Relaxed structures: CN

In CN, one N atom in 32 was replaced by Ge, As or Se. All runs used one cell of 64 atoms, in which the atoms and the lattice relaxed.

Se substituting for N in CN (Pnnm), 1 in 32, spin-polarized, relaxed in HSE06:
64
Lattice="7.9092 -0.0709 0 -3.907 -5.3077 -4.7472 3.907 5.3077 -4.7472" pbc="T T T"
N 3.04 -1.096 -8.304
N 6.999 -1.07 -8.316
N 0.958 1.047 -8.3
N 4.886 0.97 -8.294
N 5.042 -1.687 -7.152
N 1.021 -1.702 -7.15
C -0.128 -0.776 -7.138
C 3.772 -0.824 -7.108
C 4.133 0.72 -7.101
C 8.121 0.711 -7.115
N 6.864 1.54 -7.114
N 2.933 1.551 -7.086
C 5.935 -2.013 -6.08
C -1.695 -3.47 -5.976
C 1.778 -1.931 -5.954
N 7.032 -1.109 -5.962
N 2.913 -1.024 -5.97
C 2.194 -3.509 -5.939
N 4.864 0.982 -5.911
N 0.954 1.062 -5.92
C 6.102 1.806 -5.926
C 2.162 1.932 -5.93
C 5.725 3.376 -5.928
C 9.682 3.398 -5.924
C 0.231 -4.586 -4.747
C 4.208 -4.605 -4.747
N 2.92 -3.827 -4.747
N -0.966 -3.726 -4.747
Se 4.776 -1.792 -4.747
N 1.033 -1.677 -4.747
C -0.147 -0.793 -4.747
C 3.148 -0.346 -4.747
C 8.101 0.716 -4.747
C 4.023 0.879 -4.747
N 6.867 1.546 -4.747
N 2.95 1.867 -4.747
N 8.93 3.639 -4.747
N 4.981 3.665 -4.747
C 3.764 4.531 -4.747
C 7.7 4.47 -4.747
C 2.194 -3.509 -3.556
N 4.864 0.982 -3.583
N 0.954 1.062 -3.575
C 6.102 1.806 -3.568
C 2.162 1.932 -3.564
C 5.725 3.376 -3.567
C 9.682 3.398 -3.571
C -1.695 -3.47 -3.519
C 1.778 -1.931 -3.54
N 7.032 -1.109 -3.532
N 2.913 -1.024 -3.525
C 5.935 -2.013 -3.415
C -0.128 -0.776 -2.357
C 3.772 -0.824 -2.386
C 4.133 0.72 -2.394
C 8.121 0.711 -2.379
N 6.864 1.54 -2.38
N 2.933 1.551 -2.408
N 1.021 -1.702 -2.345
N 5.042 -1.687 -2.342
N 3.04 -1.096 -1.19
N 6.999 -1.07 -1.179
N 0.958 1.047 -1.195
N 4.886 0.97 -1.2

Se substituting for N in CN (Pnnm), 1 in 32, spin-polarized, relaxed in PBEsol:
64
Lattice="7.9475 -0.0708 0 -3.9262 -5.3272 -4.7548 3.9262 5.3272 -4.7548" pbc="T T T"
N 3.051 -1.097 -8.318
N 7.029 -1.068 -8.329
N 0.964 1.048 -8.314
N 4.913 0.97 -8.308
N 1.023 -1.711 -7.162
N 5.067 -1.699 -7.164
C -0.132 -0.779 -7.149
C 3.783 -0.826 -7.12
C 4.156 0.724 -7.113
C 8.164 0.715 -7.126
N 2.949 1.559 -7.098
N 6.9 1.551 -7.126
C 5.963 -2.019 -6.09
C -1.7 -3.48 -5.983
C 1.783 -1.933 -5.963
N 7.063 -1.111 -5.97
N 2.921 -1.018 -5.981
C 2.208 -3.523 -5.948
N 4.891 0.981 -5.922
N 0.962 1.061 -5.929
C 6.135 1.811 -5.936
C 2.178 1.937 -5.94
C 5.749 3.389 -5.937
C 9.726 3.41 -5.933
C 0.236 -4.602 -4.755
C 4.233 -4.624 -4.755
N 2.937 -3.836 -4.755
N -0.968 -3.737 -4.755
Se 4.78 -1.806 -4.755
N 1.037 -1.682 -4.755
C -0.151 -0.796 -4.755
C 3.175 -0.349 -4.755
C 8.144 0.72 -4.755
C 4.049 0.877 -4.755
N 6.903 1.555 -4.755
N 2.969 1.877 -4.755
N 8.971 3.647 -4.755
N 5.002 3.673 -4.755
C 3.778 4.547 -4.755
C 7.733 4.485 -4.755
C 2.208 -3.523 -3.562
N 4.891 0.981 -3.588
N 0.962 1.061 -3.58
C 6.135 1.811 -3.573
C 2.178 1.937 -3.57
C 5.749 3.389 -3.573
C 9.726 3.41 -3.577
C -1.7 -3.48 -3.526
C 1.783 -1.933 -3.547
N 7.063 -1.111 -3.54
N 2.921 -1.018 -3.529
C 5.963 -2.019 -3.419
C -0.132 -0.779 -2.36
C 3.783 -0.826 -2.39
C 4.156 0.724 -2.396
C 8.164 0.715 -2.384
N 2.949 1.559 -2.412
N 6.9 1.551 -2.384
N 1.023 -1.711 -2.348
N 5.067 -1.699 -2.346
N 3.051 -1.097 -1.191
N 7.029 -1.068 -1.18
N 0.964 1.048 -1.196
N 4.913 0.97 -1.202

Se substituting for N in CN (Pnnm), 1 in 32, spin-polarized, relaxed in r2SCAN:
64
Lattice="7.9609 -0.0732 0 -3.9313 -5.3399 -4.7606 3.9313 5.3399 -4.7606" pbc="T T T"
N 3.056 -1.1 -8.329
N 7.041 -1.072 -8.34
N 0.967 1.048 -8.323
N 4.923 0.97 -8.318
N 1.024 -1.719 -7.17
N 5.076 -1.708 -7.174
C -0.135 -0.779 -7.158
C 3.783 -0.822 -7.13
C 4.165 0.724 -7.122
C 8.182 0.711 -7.135
N 2.956 1.565 -7.107
N 6.912 1.555 -7.135
C 5.97 -2.028 -6.096
C -1.698 -3.487 -5.993
C 2.215 -3.53 -5.955
C 1.785 -1.941 -5.971
N 7.073 -1.114 -5.979
N 2.922 -1.019 -5.99
N 4.899 0.98 -5.929
N 0.964 1.062 -5.936
C 6.148 1.817 -5.943
C 2.184 1.945 -5.946
C 5.754 3.394 -5.943
C 9.738 3.413 -5.94
C 0.24 -4.616 -4.761
C 4.245 -4.639 -4.761
N 2.942 -3.847 -4.761
N -0.966 -3.746 -4.761
Se 4.803 -1.805 -4.761
N 1.035 -1.691 -4.761
C -0.153 -0.798 -4.761
C 3.175 -0.349 -4.761
C 8.16 0.717 -4.761
C 4.054 0.877 -4.761
N 6.914 1.559 -4.761
N 2.976 1.879 -4.761
N 5.009 3.681 -4.761
N 8.984 3.653 -4.761
C 7.743 4.497 -4.761
C 3.78 4.561 -4.761
C 2.215 -3.53 -3.566
C 1.785 -1.941 -3.551
N 4.899 0.98 -3.592
N 0.964 1.062 -3.585
C 6.148 1.817 -3.578
C 2.184 1.945 -3.576
C 5.754 3.394 -3.578
C 9.738 3.413 -3.581
C -1.698 -3.487 -3.529
N 7.073 -1.114 -3.542
N 2.922 -1.019 -3.531
C 5.97 -2.028 -3.426
N 1.024 -1.719 -2.351
C -0.135 -0.779 -2.363
C 3.783 -0.822 -2.391
C 4.165 0.724 -2.399
C 8.182 0.711 -2.386
N 2.956 1.565 -2.414
N 6.912 1.555 -2.387
N 5.076 -1.708 -2.347
N 3.056 -1.1 -1.192
N 7.041 -1.072 -1.181
N 0.967 1.048 -1.198
N 4.923 0.97 -1.204
